Relaxed structures from a DFT study of the reaction H* + H* → H2(g) (recombinative desorption) at neighbouring atoms of two dimers in one row (Si-H and Si-H) on otherwise clean Si(001)-2×1, with one Ge atom just under the site

They can include metastable forms and reference structures, such as a clean host or a free molecule. Learned potentials proposed many of the starting structures, and made any amorphous part.

A slab (GeH34Si111), relaxed in r2SCAN+rVV10 with the first 64 atoms held:
146
Lattice="15.3748 0 0 0 15.3748 0 0 0 22.5" pbc="T T F"
H 1.922 0.789 6
H 5.766 0.789 6
H 9.609 0.789 6
H 13.453 0.789 6
H 1.922 3.055 6
H 5.766 3.055 6
H 9.609 3.055 6
H 13.453 3.055 6
H 1.922 4.633 6
H 5.766 4.633 6
H 9.609 4.633 6
H 13.453 4.633 6
H 1.922 6.899 6
H 5.766 6.899 6
H 9.609 6.899 6
H 13.453 6.899 6
H 1.922 8.476 6
H 5.766 8.476 6
H 9.609 8.476 6
H 13.453 8.476 6
H 1.922 10.742 6
H 5.766 10.742 6
H 9.609 10.742 6
H 13.453 10.742 6
H 1.922 12.32 6
H 5.766 12.32 6
H 9.609 12.32 6
H 13.453 12.32 6
H 1.922 14.586 6
H 5.766 14.586 6
H 9.609 14.586 6
H 13.453 14.586 6
Si 1.922 1.922 6.968
Si 5.766 1.922 6.968
Si 9.609 1.922 6.968
Si 13.453 1.922 6.968
Si 1.922 5.766 6.968
Si 5.766 5.766 6.968
Si 9.609 5.766 6.968
Si 13.453 5.766 6.968
Si 1.922 9.609 6.968
Si 5.766 9.609 6.968
Si 9.609 9.609 6.968
Si 13.453 9.609 6.968
Si 1.922 13.453 6.968
Si 5.766 13.453 6.968
Si 9.609 13.453 6.968
Si 13.453 13.453 6.968
Si 0 1.922 8.327
Si 3.844 1.922 8.327
Si 7.687 1.922 8.327
Si 11.531 1.922 8.327
Si 0 5.766 8.327
Si 3.844 5.766 8.327
Si 7.687 5.766 8.327
Si 11.531 5.766 8.327
Si 0 9.609 8.327
Si 3.844 9.609 8.327
Si 7.687 9.609 8.327
Si 11.531 9.609 8.327
Si 0 13.453 8.327
Si 3.844 13.453 8.327
Si 7.687 13.453 8.327
Si 11.531 13.453 8.327
Si 3.901 0.003 9.675
Si 7.666 -0.001 9.682
Si 11.589 -0.001 9.683
Si 15.36 0.001 9.679
Si 3.862 3.843 9.687
Si 7.628 3.845 9.688
Si 11.543 3.841 9.688
Si 15.309 3.843 9.681
Si 3.906 7.686 9.676
Si 7.681 7.694 9.7
Si 11.589 7.692 9.69
Si 15.361 7.686 9.683
Si 3.862 11.53 9.683
Si 7.629 11.528 9.682
Si 11.553 11.529 9.681
Si 15.316 11.53 9.678
Si 1.951 0.002 10.938
Si 9.631 0.009 10.944
Si 1.889 3.843 10.939
Si 1.954 7.683 10.938
Si 1.894 11.529 10.938
Si 9.588 11.513 10.939
Si 9.58 3.856 10.956
Si 9.65 7.701 10.982
Si 5.783 0.016 11.128
Si 13.484 0.005 11.13
Si 5.738 3.849 11.146
Si 13.423 3.842 11.139
Si 5.783 7.681 11.134
Si 13.485 7.674 11.135
Si 5.74 11.523 11.138
Si 13.431 11.524 11.133
Si 9.614 13.44 12.241
Si 1.92 1.922 12.267
Si 9.609 1.923 12.282
Si 1.913 5.764 12.269
Si 9.601 5.768 12.284
Si 1.925 9.606 12.262
Si 9.602 9.641 12.325
Si 1.92 13.453 12.26
Si 13.454 1.918 12.547
Si 5.753 9.597 12.544
Si 13.474 9.597 12.532
Si 5.731 13.465 12.515
Si 13.473 13.455 12.524
Si 5.765 1.926 12.555
Si 5.748 5.771 12.553
Si 13.444 5.757 12.552
Si 7.761 13.437 13.735
Si 3.734 1.818 13.802
Si 11.432 1.809 13.805
Si 0.104 2.027 13.803
Si 7.787 2.047 13.825
Si 0.097 5.652 13.802
Ge 7.795 5.74 13.84
Si 11.419 5.85 13.804
Si 3.727 5.875 13.802
Si 11.485 9.445 13.827
Si 3.733 9.494 13.803
Si 7.771 9.573 13.797
Si 0.114 9.708 13.795
Si 0.11 13.345 13.797
Si 3.727 13.565 13.801
Si 11.443 13.551 13.755
Si 0.991 0 14.535
Si 8.705 0.038 14.528
Si 2.846 3.847 14.537
Si 10.532 3.83 14.539
Si 0.987 7.677 14.537
Si 2.851 11.528 14.528
Si 10.735 11.491 14.543
Si 8.389 11.526 14.948
Si 8.465 7.705 15.05
Si 10.925 15.35 15.243
Si 3.215 0.004 15.264
Si 0.622 3.841 15.263
Si 8.322 3.842 15.28
Si 3.208 7.684 15.266
Si 10.893 7.657 15.256
Si 0.628 11.527 15.253
H 7.84 7.73 16.406
H 8.045 11.584 16.397

A slab (GeH34Si111), relaxed in r2SCAN+rVV10 with the first 64 atoms held:
146
Lattice="15.3748 0 0 0 15.3748 0 0 0 22.5" pbc="T T F"
H 1.922 0.789 6
H 5.766 0.789 6
H 9.609 0.789 6
H 13.453 0.789 6
H 1.922 3.055 6
H 5.766 3.055 6
H 9.609 3.055 6
H 13.453 3.055 6
H 1.922 4.633 6
H 5.766 4.633 6
H 9.609 4.633 6
H 13.453 4.633 6
H 1.922 6.899 6
H 5.766 6.899 6
H 9.609 6.899 6
H 13.453 6.899 6
H 1.922 8.476 6
H 5.766 8.476 6
H 9.609 8.476 6
H 13.453 8.476 6
H 1.922 10.742 6
H 5.766 10.742 6
H 9.609 10.742 6
H 13.453 10.742 6
H 1.922 12.32 6
H 5.766 12.32 6
H 9.609 12.32 6
H 13.453 12.32 6
H 1.922 14.586 6
H 5.766 14.586 6
H 9.609 14.586 6
H 13.453 14.586 6
Si 1.922 1.922 6.968
Si 5.766 1.922 6.968
Si 9.609 1.922 6.968
Si 13.453 1.922 6.968
Si 1.922 5.766 6.968
Si 5.766 5.766 6.968
Si 9.609 5.766 6.968
Si 13.453 5.766 6.968
Si 1.922 9.609 6.968
Si 5.766 9.609 6.968
Si 9.609 9.609 6.968
Si 13.453 9.609 6.968
Si 1.922 13.453 6.968
Si 5.766 13.453 6.968
Si 9.609 13.453 6.968
Si 13.453 13.453 6.968
Si 0 1.922 8.327
Si 3.844 1.922 8.327
Si 7.687 1.922 8.327
Si 11.531 1.922 8.327
Si 0 5.766 8.327
Si 3.844 5.766 8.327
Si 7.687 5.766 8.327
Si 11.531 5.766 8.327
Si 0 9.609 8.327
Si 3.844 9.609 8.327
Si 7.687 9.609 8.327
Si 11.531 9.609 8.327
Si 0 13.453 8.327
Si 3.844 13.453 8.327
Si 7.687 13.453 8.327
Si 11.531 13.453 8.327
Si 3.865 0 9.689
Si 7.628 0 9.687
Si 11.544 0.002 9.687
Si 15.313 0.001 9.68
Si 3.897 3.84 9.674
Si 7.664 3.845 9.683
Si 11.587 3.844 9.684
Si 15.356 3.842 9.679
Si 3.86 7.689 9.681
Si 7.629 7.689 9.684
Si 11.551 7.69 9.682
Si 15.313 7.689 9.678
Si 3.91 11.533 9.678
Si 7.682 11.524 9.7
Si 11.59 11.527 9.69
Si 15.364 11.533 9.682
Si 1.892 -0.001 10.94
Si 1.947 3.841 10.937
Si 9.629 3.837 10.945
Si 1.892 7.69 10.937
Si 9.587 7.703 10.943
Si 1.958 11.536 10.939
Si 9.651 11.515 10.981
Si 9.58 15.361 10.953
Si 13.426 0.001 11.135
Si 5.778 3.828 11.125
Si 13.481 3.839 11.132
Si 5.736 7.697 11.136
Si 13.43 7.695 11.133
Si 5.789 11.541 11.138
Si 13.488 11.545 11.132
Si 5.742 15.368 11.151
Si 9.624 5.777 12.243
Si 1.917 1.921 12.266
Si 9.607 1.92 12.277
Si 1.908 5.765 12.259
Si 1.925 9.612 12.262
Si 9.602 9.577 12.326
Si 9.591 13.449 12.285
Si 1.926 13.455 12.272
Si 13.452 1.92 12.545
Si 5.698 5.753 12.504
Si 13.469 5.765 12.525
Si 5.752 9.621 12.543
Si 13.476 9.624 12.531
Si 13.451 13.461 12.547
Si 5.761 1.922 12.555
Si 5.786 13.451 12.568
Si 0.101 1.814 13.802
Si 7.786 1.783 13.819
Si 3.729 2.029 13.803
Si 11.429 2.025 13.8
Si 3.709 5.653 13.801
Si 11.444 5.666 13.76
Ge 7.737 5.777 13.779
Si 0.102 5.875 13.798
Si 0.115 9.511 13.794
Si 3.733 9.725 13.803
Si 7.769 9.663 13.795
Si 11.487 9.774 13.826
Si 3.746 13.347 13.804
Si 11.425 13.367 13.796
Si 7.822 13.486 13.811
Si 0.104 13.567 13.801
Si 10.525 0.001 14.533
Si 0.979 3.843 14.537
Si 2.844 7.694 14.529
Si 10.741 7.733 14.547
Si 0.991 11.542 14.538
Si 2.85 15.372 14.536
Si 8.728 3.772 14.557
Si 8.403 7.736 14.974
Si 8.444 11.558 15.018
Si 10.875 11.568 15.242
Si 8.307 15.335 15.236
Si 0.625 0.002 15.265
Si 3.203 3.841 15.266
Si 10.954 3.857 15.252
Si 0.621 7.693 15.254
Si 3.213 11.537 15.264
H 8.063 7.683 16.424
H 7.818 11.537 16.374

A slab (GeH34Si111), relaxed in r2SCAN+rVV10 with the first 64 atoms held:
146
Lattice="15.3748 0 0 0 15.3748 0 0 0 22.5" pbc="T T F"
H 1.922 0.789 6
H 5.766 0.789 6
H 9.609 0.789 6
H 13.453 0.789 6
H 1.922 3.055 6
H 5.766 3.055 6
H 9.609 3.055 6
H 13.453 3.055 6
H 1.922 4.633 6
H 5.766 4.633 6
H 9.609 4.633 6
H 13.453 4.633 6
H 1.922 6.899 6
H 5.766 6.899 6
H 9.609 6.899 6
H 13.453 6.899 6
H 1.922 8.476 6
H 5.766 8.476 6
H 9.609 8.476 6
H 13.453 8.476 6
H 1.922 10.742 6
H 5.766 10.742 6
H 9.609 10.742 6
H 13.453 10.742 6
H 1.922 12.32 6
H 5.766 12.32 6
H 9.609 12.32 6
H 13.453 12.32 6
H 1.922 14.586 6
H 5.766 14.586 6
H 9.609 14.586 6
H 13.453 14.586 6
Si 1.922 1.922 6.968
Si 5.766 1.922 6.968
Si 9.609 1.922 6.968
Si 13.453 1.922 6.968
Si 1.922 5.766 6.968
Si 5.766 5.766 6.968
Si 9.609 5.766 6.968
Si 13.453 5.766 6.968
Si 1.922 9.609 6.968
Si 5.766 9.609 6.968
Si 9.609 9.609 6.968
Si 13.453 9.609 6.968
Si 1.922 13.453 6.968
Si 5.766 13.453 6.968
Si 9.609 13.453 6.968
Si 13.453 13.453 6.968
Si 0 1.922 8.327
Si 3.844 1.922 8.327
Si 7.687 1.922 8.327
Si 11.531 1.922 8.327
Si 0 5.766 8.327
Si 3.844 5.766 8.327
Si 7.687 5.766 8.327
Si 11.531 5.766 8.327
Si 0 9.609 8.327
Si 3.844 9.609 8.327
Si 7.687 9.609 8.327
Si 11.531 9.609 8.327
Si 0 13.453 8.327
Si 3.844 13.453 8.327
Si 7.687 13.453 8.327
Si 11.531 13.453 8.327
Si 3.865 0.001 9.687
Si 7.629 -0.001 9.686
Si 11.545 0.001 9.686
Si 15.317 0.002 9.677
Si 3.899 3.84 9.676
Si 7.669 3.843 9.685
Si 11.585 3.844 9.688
Si 15.351 3.843 9.686
Si 3.863 7.688 9.683
Si 7.642 7.69 9.691
Si 11.554 7.689 9.683
Si 15.316 7.686 9.678
Si 3.906 11.532 9.679
Si 7.668 11.531 9.685
Si 11.582 11.529 9.687
Si 15.358 11.531 9.683
Si 1.894 0.001 10.939
Si 1.948 3.842 10.938
Si 1.894 7.687 10.938
Si 1.953 11.532 10.939
Si 9.63 3.85 10.956
Si 9.601 7.702 10.959
Si 9.628 11.523 10.955
Si 9.582 15.372 10.954
Si 13.431 0.008 11.128
Si 5.784 3.831 11.128
Si 13.475 3.846 11.145
Si 5.742 7.691 11.135
Si 13.434 7.68 11.135
Si 5.787 11.536 11.137
Si 13.478 11.531 11.133
Si 5.742 15.372 11.147
Si 1.922 1.922 12.266
Si 9.607 1.924 12.281
Si 1.912 5.765 12.263
Si 9.652 5.779 12.267
Si 1.926 9.609 12.264
Si 9.61 9.614 12.296
Si 9.575 13.445 12.268
Si 1.926 13.454 12.266
Si 13.454 1.919 12.549
Si 5.719 5.754 12.514
Si 5.762 9.612 12.542
Si 13.473 9.607 12.532
Si 13.474 13.461 12.525
Si 5.767 1.922 12.556
Si 13.448 5.765 12.556
Si 5.775 13.452 12.557
Si 0.107 1.814 13.802
Si 7.79 1.794 13.823
Si 3.736 2.029 13.804
Si 11.431 2.027 13.812
Si 3.722 5.652 13.798
Si 11.421 5.697 13.803
Ge 7.762 5.793 13.79
Si 0.102 5.872 13.799
Si 0.113 9.498 13.798
Si 7.79 9.618 13.783
Si 11.456 9.609 13.78
Si 3.739 9.719 13.799
Si 3.742 13.347 13.8
Si 11.442 13.425 13.753
Si 7.807 13.508 13.804
Si 0.112 13.563 13.801
Si 10.495 0.025 14.538
Si 0.989 3.844 14.535
Si 2.852 7.689 14.53
Si 0.99 11.53 14.532
Si 2.853 15.373 14.537
Si 8.738 3.78 14.563
Si 10.837 7.671 14.928
Si 10.771 11.529 14.943
Si 8.452 7.727 15.019
Si 8.372 11.552 14.988
Si 10.954 3.853 15.248
Si 0.629 0.001 15.263
Si 3.212 3.842 15.265
Si 0.63 7.685 15.259
Si 3.213 11.533 15.256
Si 8.282 15.341 15.251
H 7.917 7.7 16.41
H 7.867 11.538 16.391

A slab (GeH32Si111), relaxed in r2SCAN+rVV10 with the first 64 atoms held:
144
Lattice="15.3748 0 0 0 15.3748 0 0 0 22.5" pbc="T T F"
H 1.922 0.789 6
H 5.766 0.789 6
H 9.609 0.789 6
H 13.453 0.789 6
H 1.922 3.055 6
H 5.766 3.055 6
H 9.609 3.055 6
H 13.453 3.055 6
H 1.922 4.633 6
H 5.766 4.633 6
H 9.609 4.633 6
H 13.453 4.633 6
H 1.922 6.899 6
H 5.766 6.899 6
H 9.609 6.899 6
H 13.453 6.899 6
H 1.922 8.476 6
H 5.766 8.476 6
H 9.609 8.476 6
H 13.453 8.476 6
H 1.922 10.742 6
H 5.766 10.742 6
H 9.609 10.742 6
H 13.453 10.742 6
H 1.922 12.32 6
H 5.766 12.32 6
H 9.609 12.32 6
H 13.453 12.32 6
H 1.922 14.586 6
H 5.766 14.586 6
H 9.609 14.586 6
H 13.453 14.586 6
Si 1.922 1.922 6.968
Si 5.766 1.922 6.968
Si 9.609 1.922 6.968
Si 13.453 1.922 6.968
Si 1.922 5.766 6.968
Si 5.766 5.766 6.968
Si 9.609 5.766 6.968
Si 13.453 5.766 6.968
Si 1.922 9.609 6.968
Si 5.766 9.609 6.968
Si 9.609 9.609 6.968
Si 13.453 9.609 6.968
Si 1.922 13.453 6.968
Si 5.766 13.453 6.968
Si 9.609 13.453 6.968
Si 13.453 13.453 6.968
Si 0 1.922 8.327
Si 3.844 1.922 8.327
Si 7.687 1.922 8.327
Si 11.531 1.922 8.327
Si 0 5.766 8.327
Si 3.844 5.766 8.327
Si 7.687 5.766 8.327
Si 11.531 5.766 8.327
Si 0 9.609 8.327
Si 3.844 9.609 8.327
Si 7.687 9.609 8.327
Si 11.531 9.609 8.327
Si 0 13.453 8.327
Si 3.844 13.453 8.327
Si 7.687 13.453 8.327
Si 11.531 13.453 8.327
Si 3.865 0.001 9.686
Si 7.628 0.001 9.683
Si 11.551 0.003 9.68
Si 15.319 0.002 9.677
Si 3.898 3.84 9.676
Si 7.668 3.842 9.682
Si 11.59 3.843 9.683
Si 15.353 3.843 9.685
Si 3.863 7.688 9.684
Si 7.643 7.688 9.693
Si 11.551 7.688 9.685
Si 15.313 7.686 9.68
Si 3.906 11.532 9.681
Si 7.668 11.531 9.686
Si 11.577 11.529 9.691
Si 15.355 11.532 9.685
Si 1.895 0.002 10.94
Si 9.587 0.002 10.938
Si 1.947 3.843 10.94
Si 9.633 3.841 10.942
Si 1.893 7.688 10.939
Si 1.951 11.533 10.939
Si 9.599 7.693 10.966
Si 9.622 11.524 10.964
Si 5.742 0 11.145
Si 13.433 0.009 11.126
Si 5.783 3.83 11.127
Si 13.477 3.845 11.143
Si 5.743 7.69 11.138
Si 13.43 7.68 11.14
Si 5.789 11.538 11.142
Si 13.474 11.532 11.137
Si 1.921 1.923 12.267
Si 9.612 1.92 12.272
Si 1.909 5.766 12.265
Si 9.657 5.759 12.261
Si 1.923 9.61 12.264
Si 9.614 9.609 12.307
Si 1.925 13.455 12.267
Si 9.578 13.46 12.262
Si 13.455 1.919 12.548
Si 5.709 5.751 12.516
Si 5.75 9.612 12.548
Si 13.474 9.608 12.541
Si 13.475 13.466 12.528
Si 5.767 1.923 12.556
Si 13.448 5.761 12.559
Si 5.771 13.458 12.559
Si 0.106 1.813 13.803
Si 7.796 1.794 13.813
Si 3.735 2.029 13.804
Si 11.433 2.035 13.811
Si 3.715 5.651 13.803
Si 11.422 5.658 13.805
Ge 7.755 5.761 13.788
Si 0.101 5.872 13.803
Si 0.115 9.499 13.802
Si 7.774 9.612 13.796
Si 11.457 9.618 13.791
Si 3.73 9.72 13.805
Si 3.739 13.346 13.804
Si 11.439 13.45 13.752
Si 0.112 13.566 13.803
Si 7.804 13.561 13.8
Si 2.849 -0.001 14.536
Si 10.49 0.044 14.543
Si 0.984 3.842 14.54
Si 2.847 7.688 14.535
Si 0.989 11.532 14.535
Si 8.754 3.767 14.564
Si 8.489 7.703 14.939
Si 10.807 7.654 14.858
Si 10.755 11.546 14.913
Si 8.436 11.575 14.851
Si 0.627 0.002 15.267
Si 3.207 3.839 15.267
Si 10.972 3.84 15.283
Si 0.626 7.685 15.265
Si 3.211 11.535 15.264
Si 8.277 15.366 15.278
